Relaxed structures from a DFT study of the aqueous cleavage of the Si-O bond of Si(CH(CH3)2)(OH)2-OSiH3 (a cluster model of a low-k film or a silane's monolayer) by OH⁻; 3 further explicit waters

They can include metastable forms and fragments. Learned potentials proposed many of the starting structures.

The reactants' complex (3 C, 19 H, 7 O and 2 Si atoms, charge -1, singlet), relaxed in B3LYP-D4 in a continuum of water:
31
pbc="F F F"
C -2.718 -0.814 0.288
C -1.769 -0.672 -0.915
C -2.126 0.563 -1.76
Si 0.027 -0.668 -0.379
O 0.413 0.489 0.663
O 0.365 -2.176 0.234
O 0.941 -0.525 -1.769
Si 1.956 0.497 -2.547
O 1.803 -1.939 2.632
O 0.361 3.031 -0.06
O 2.93 0.368 1.487
O -0.226 -0.061 3.168
H -3.77 -0.882 -0.04
H -2.64 0.058 0.959
H -2.497 -1.713 0.886
H -1.889 -1.568 -1.554
H -3.175 0.522 -2.101
H -1.487 0.652 -2.653
H -2.01 1.492 -1.176
H 2.401 -1.245 2.274
H 0.904 -2.19 1.059
H 1.224 1.676 -3.075
H 3.035 0.974 -1.644
H 2.568 -0.233 -3.684
H 1.065 -1.404 3.005
H -0.35 3.109 -0.712
H 0.357 2.061 0.201
H 1.994 0.466 1.131
H 3.494 0.333 0.7
H -1.135 -0.394 3.173
H -0.047 0.192 2.21

The products' complex (3 C, 19 H, 7 O and 2 Si atoms, charge -1, singlet), relaxed in B3LYP-D4 in a continuum of water:
31
pbc="F F F"
C -0.163 -2.364 -0.907
C 1.296 -1.899 -1.08
C 1.668 -1.776 -2.568
Si 1.614 -0.32 -0.136
O 1.308 -0.506 1.481
O 0.758 0.946 -0.723
O -1.656 1.197 0.167
Si -2.924 1.143 -0.831
O 3.223 0.024 -0.281
O -0.855 3.192 1.684
O 1.461 2.06 2.766
O -1.305 -0.531 2.095
H -0.427 -2.524 0.15
H -0.87 -1.625 -1.319
H -0.334 -3.314 -1.442
H 1.954 -2.662 -0.622
H 2.723 -1.493 -2.71
H 1.504 -2.733 -3.092
H 1.047 -1.015 -3.071
H 0.354 -0.589 1.759
H -0.202 1.052 -0.404
H -2.517 0.951 -2.257
H -3.857 0.021 -0.503
H -3.741 2.395 -0.789
H 3.546 0.855 0.099
H -1.534 3.343 2.359
H -1.221 2.458 1.103
H 0.642 2.468 2.403
H 1.478 1.165 2.37
H -1.449 -0.061 2.929
H -1.522 0.141 1.372

An intermediate (3 C, 19 H, 7 O and 2 Si atoms, charge -1, singlet), relaxed in B3LYP-D4 in a continuum of water:
31
pbc="F F F"
C 1.933 0.14 -2.069
C 0.63 0.812 -1.603
C -0.333 1.007 -2.785
Si -0.118 -0.123 -0.126
O 0.709 -1.47 0.493
O -1.57 0.537 0.502
O 0.782 0.879 1.166
Si 1.758 2.167 1.285
O -1.083 -1.304 -1.04
O -2.057 -3.308 0.459
O -0.128 -0.22 3.587
O -2.516 -1.3 2.374
H 2.396 0.698 -2.902
H 2.677 0.072 -1.26
H 1.742 -0.886 -2.427
H 0.889 1.825 -1.245
H -1.287 1.463 -2.473
H 0.113 1.667 -3.55
H -0.566 0.05 -3.279
H 1.373 -1.195 1.139
H -1.386 1.288 1.085
H 1.115 3.421 0.794
H 3.029 2.002 0.526
H 2.114 2.381 2.715
H -1.824 -0.902 -1.512
H -1.314 -3.897 0.656
H -1.67 -2.591 -0.122
H 0.229 0.194 2.768
H -0.938 -0.679 3.28
H -2.379 -2.125 1.856
H -2.318 -0.603 1.708
